Relaxed crystal structures

Ti3AlB4 (P63/mmc), relaxed in r2SCAN:
{"group": "P6_3/mmc", "cell": {"a": 3.019, "c": 21.683}, "sites": [["Al", "2c", "1/3", "2/3", 0.25], ["Ti", "4e", 0, 0, 0.1461], ["Ti", "2a", 0, 0, 0], ["B", "4f", "1/3", "2/3", 0.0747], ["B", "4f", "1/3", "2/3", 0.5753]]}

TiTa2AlB4 (P63/mmc), relaxed in r2SCAN:
{"group": "P6_3/mmc", "cell": {"a": 3.04, "c": 21.85}, "sites": [["Al", "2c", "1/3", "2/3", 0.25], ["Ta", "4e", 0, 0, 0.148], ["Ti", "2a", 0, 0, 0], ["B", "4f", "1/3", "2/3", 0.0734], ["B", "4f", "1/3", "2/3", 0.5736]]}

ScTa2AlB4 (P63/mmc), relaxed in r2SCAN:
{"group": "P6_3/mmc", "cell": {"a": 3.054, "c": 22.656}, "sites": [["Al", "2c", "1/3", "2/3", 0.25], ["Ta", "4e", 0, 0, 0.1516], ["Sc", "2a", 0, 0, 0], ["B", "4f", "1/3", "2/3", 0.0789], ["B", "4f", "1/3", "2/3", 0.5793]]}

ScNb2AlB4 (P63/mmc), relaxed in r2SCAN:
{"group": "P6_3/mmc", "cell": {"a": 3.069, "c": 22.726}, "sites": [["Al", "2c", "1/3", "2/3", 0.25], ["Nb", "4e", 0, 0, 0.1512], ["Sc", "2a", 0, 0, 0], ["B", "4f", "1/3", "2/3", 0.0786], ["B", "4f", "1/3", "2/3", 0.5789]]}

Ti2Ta2AlC3 (P63/mmc), relaxed in r2SCAN:
{"group": "P6_3/mmc", "cell": {"a": 3.083, "c": 23.757}, "sites": [["Al", "2c", "1/3", "2/3", 0.25], ["Ta", "4e", 0, 0, 0.1564], ["Ti", "4f", "1/3", "2/3", 0.0513], ["C", "2a", 0, 0, 0], ["C", "4f", "1/3", "2/3", 0.606]]}

HfTa2AlB4 (P63/mmc), relaxed in r2SCAN:
{"group": "P6_3/mmc", "cell": {"a": 3.084, "c": 22.291}, "sites": [["Al", "2c", "1/3", "2/3", 0.25], ["Ta", "4e", 0, 0, 0.1508], ["Hf", "2a", 0, 0, 0], ["B", "4f", "1/3", "2/3", 0.0788], ["B", "4f", "1/3", "2/3", 0.579]]}

TiV2AlB4 (P63/mmc), relaxed in PBEsol:
{"group": "P6_3/mmc", "cell": {"a": 2.966, "c": 20.519}, "sites": [["Al", "2c", "1/3", "2/3", 0.25], ["V", "4e", 0, 0, 0.1484], ["Ti", "2a", 0, 0, 0], ["B", "4f", "1/3", "2/3", 0.0788], ["B", "4f", "1/3", "2/3", 0.5791]]}

Hf2Ta2AlC3 (P63/mmc), relaxed in r2SCAN:
{"group": "P6_3/mmc", "cell": {"a": 3.191, "c": 24.397}, "sites": [["Al", "2c", "1/3", "2/3", 0.25], ["Ta", "4e", 0, 0, 0.1607], ["Hf", "4f", "1/3", "2/3", 0.0547], ["C", "2a", 0, 0, 0], ["C", "4f", "1/3", "2/3", 0.6127]]}

TiTa2AlB4 (P63/mmc), relaxed in r2SCAN:
{"group": "P6_3/mmc", "cell": {"a": 3.032, "c": 22.179}, "sites": [["Al", "2a", 0, 0, 0], ["Ta", "4f", "1/3", "2/3", 0.1041], ["Ti", "2c", "1/3", "2/3", 0.25], ["B", "4e", 0, 0, 0.1776], ["B", "4f", "1/3", "2/3", 0.6775]]}

ScW2AlB4 (P63/mmc), relaxed in r2SCAN:
{"group": "P6_3/mmc", "cell": {"a": 3.031, "c": 21.921}, "sites": [["Al", "2c", "1/3", "2/3", 0.25], ["W", "4e", 0, 0, 0.1519], ["Sc", "2a", 0, 0, 0], ["B", "4f", "1/3", "2/3", 0.0815], ["B", "4f", "1/3", "2/3", 0.5819]]}

Hf2TiAlB4 (P63/mmc), relaxed in r2SCAN:
{"group": "P6_3/mmc", "cell": {"a": 3.102, "c": 22.664}, "sites": [["Al", "2c", "1/3", "2/3", 0.25], ["Hf", "4e", 0, 0, 0.1455], ["Ti", "2a", 0, 0, 0], ["B", "4f", "1/3", "2/3", 0.0702], ["B", "4f", "1/3", "2/3", 0.5707]]}

TiV2AlB4 (P63/mmc), relaxed in r2SCAN:
{"group": "P6_3/mmc", "cell": {"a": 2.97, "c": 20.694}, "sites": [["Al", "2c", "1/3", "2/3", 0.25], ["V", "4e", 0, 0, 0.1488], ["Ti", "2a", 0, 0, 0], ["B", "4f", "1/3", "2/3", 0.079], ["B", "4f", "1/3", "2/3", 0.5794]]}

AlTa3N4 (P63/mmc), relaxed in PBEsol:
{"group": "P6_3/mmc", "cell": {"a": 2.923, "c": 21.684}, "sites": [["Al", "2a", 0, 0, 0], ["Ta", "4e", 0, 0, 0.1209], ["Ta", "2c", "1/3", "2/3", 0.25], ["N", "4f", "1/3", "2/3", 0.5543], ["N", "4f", "1/3", "2/3", 0.6856]]}

AlTi2TaN4 (P63/mmc), relaxed in PBEsol:
{"group": "P6_3/mmc", "cell": {"a": 2.938, "c": 20.097}, "sites": [["Al", "2a", 0, 0, 0], ["Ti", "4f", "1/3", "2/3", 0.621], ["Ta", "2c", "1/3", "2/3", 0.25], ["N", "4f", "1/3", "2/3", 0.0563], ["N", "4e", 0, 0, 0.1832]]}

Ti2V2AlC3 (P63/mmc), relaxed in r2SCAN:
{"group": "P6_3/mmc", "cell": {"a": 2.985, "c": 22.943}, "sites": [["Al", "2c", "1/3", "2/3", 0.25], ["V", "4e", 0, 0, 0.1575], ["Ti", "4f", "1/3", "2/3", 0.0537], ["C", "2a", 0, 0, 0], ["C", "4f", "1/3", "2/3", 0.6124]]}

Ti2Ta2AlC3 (P63mc), relaxed in r2SCAN:
{"group": "P6_3mc", "cell": {"a": 3.096, "c": 23.799}, "sites": [["Al", "2b", "1/3", "2/3", 0.25], ["Ta", "2a", 0, 0, 0.156], ["C", "2b", "1/3", "2/3", 0.606], ["Ti", "2b", "1/3", "2/3", 0.0516], ["C", "2a", 0, 0, -0.0001], ["Ta", "2b", "1/3", "2/3", 0.4457], ["C", "2b", "1/3", "2/3", 0.8898], ["Ti", "2a", 0, 0, 0.8428]]}

Ti2Ta2AlC3 (R-3m), relaxed in r2SCAN:
{"group": "R-3m", "cell": {"a": 3.079, "c": 71.405}, "sites": [["Ti", "3a", 0, 0, 0], ["Ti", "3b", 0, 0, 0.5], ["Ti", "6c", 0, 0, 0.1322], ["Ta", "6c", 0, 0, 0.7015], ["Ta", "6c", 0, 0, 0.7638], ["Al", "6c", 0, 0, 0.066], ["C", "6c", 0, 0, 0.3512], ["C", "6c", 0, 0, 0.4473], ["C", "6c", 0, 0, 0.8159]]}
